Relaxed structures from a DFT study of N at the coincidence interface of Ir(111) with bcc Ta(110)

They can include metastable forms and reference structures, such as a clean host or a free molecule. Learned potentials proposed many of the starting structures, and made any amorphous part.

A slab (Ir72NTa40), relaxed in r2SCAN with the first 22 atoms held:
113
Lattice="-4.078 7.0634 0 -6.7967 -7.0634 0 0 0 33.3" pbc="T T F"
Ta -5.884 -4.932 13.444
Ta -3.513 -3.5 13.44
Ta -6.576 -2.019 13.402
Ta -9.434 -0.747 13.437
Ta -3.997 -0.747 13.437
Ta -7.019 0.836 13.43
Ta -1.581 0.836 13.43
Ta -4.524 2.131 13.444
Ta -2.153 3.563 13.44
Ta -5.216 5.044 13.402
Ir -7.077 -4.745 15.714
Ir -8.327 -2.372 15.716
Ir -5.56 -2.445 15.664
Ir -2.89 -2.372 15.716
Ir -2.92 2.25 15.705
Ir -8.357 2.25 15.705
Ir -5.717 2.318 15.714
Ir -4.201 4.618 15.664
Ir -7.022 -0.145 15.756
Ir -1.585 -0.145 15.756
Ir -9.772 0.006 15.806
Ir -4.335 0.006 15.806
Ta -7.439 -4.194 6.504
Ta -4.983 -2.782 6.501
Ta -7.979 -1.368 6.506
Ta -2.541 -1.368 6.506
Ta -5.534 0.044 6.504
Ta -0.097 0.044 6.504
Ta -8.525 1.454 6.509
Ta -3.087 1.454 6.51
Ta -6.08 2.87 6.504
Ta -3.624 4.282 6.502
Ta -3.495 -3.489 8.745
Ta -2.136 3.575 8.745
Ta -5.939 -4.9 8.756
Ta -6.486 -2.077 8.752
Ta -9.477 -0.662 8.752
Ta -4.04 -0.662 8.753
Ta -7.023 0.75 8.755
Ta -1.586 0.75 8.756
Ta -4.579 2.163 8.756
Ta -5.127 4.985 8.753
Ta -7.417 -4.201 11.082
Ta -5.003 -2.777 11.067
Ta -7.987 -1.366 11.079
Ta -2.55 -1.365 11.079
Ta -5.526 0.04 11.102
Ta -0.089 0.04 11.103
Ta -8.524 1.46 11.087
Ta -3.087 1.46 11.088
Ta -6.058 2.862 11.082
Ta -3.643 4.287 11.067
Ir -5.674 -5.522 18.013
Ir -7 -3.19 17.965
Ir -4.269 -3.219 17.99
Ir -5.649 -0.863 17.998
Ir -8.394 -0.829 18.012
Ir -2.961 -0.828 18.008
Ir -7.02 1.489 17.994
Ir -4.315 1.54 18.011
Ir -1.584 1.489 17.992
Ir -2.909 3.845 17.99
Ir -5.641 3.873 17.965
Ir -4.287 6.201 17.994
Ir -7.017 -6.341 20.204
Ir -8.367 -3.987 20.201
Ir -5.645 -3.975 20.205
Ir -9.737 -1.637 20.208
Ir -7.016 -1.627 20.212
Ir -4.29 -1.633 20.212
Ir -1.577 -1.629 20.205
Ir -8.379 0.73 20.202
Ir -5.657 0.726 20.203
Ir -2.94 0.728 20.204
Ir -7 3.081 20.2
Ir -4.292 3.091 20.206
Ir -7.013 -4.765 22.426
Ir -8.362 -2.409 22.421
Ir -5.657 -2.419 22.408
Ir -2.937 -2.413 22.441
Ir -9.728 -0.06 22.43
Ir -7.008 -0.058 22.438
Ir -4.293 -0.062 22.437
Ir -1.574 -0.058 22.43
Ir -8.369 2.298 22.436
Ir -5.654 2.297 22.424
Ir -2.93 2.3 22.435
Ir -4.289 4.649 22.438
Ir -5.647 -5.543 24.634
Ir -7.009 -3.197 24.629
Ir -4.283 -3.203 24.646
Ir -8.366 -0.845 24.635
Ir -5.655 -0.834 24.647
Ir -2.94 -0.848 24.642
Ir -7.005 1.514 24.629
Ir -4.301 1.516 24.627
Ir -1.579 1.513 24.631
Ir -5.652 3.859 24.629
Ir -2.943 3.86 24.645
Ir -4.29 6.217 24.634
Ir -7.01 -6.314 26.807
Ir -8.389 -3.982 26.802
Ir -5.638 -3.99 26.803
Ir -9.728 -1.652 26.803
Ir -7.01 -1.617 26.803
Ir -4.297 -1.625 26.805
Ir -1.57 -1.569 26.803
Ir -8.428 0.694 26.8
Ir -2.883 0.7 26.803
Ir -5.656 0.665 26.928
Ir -7.061 3.115 26.928
Ir -4.249 3.107 26.924
N -5.653 2.295 27.991
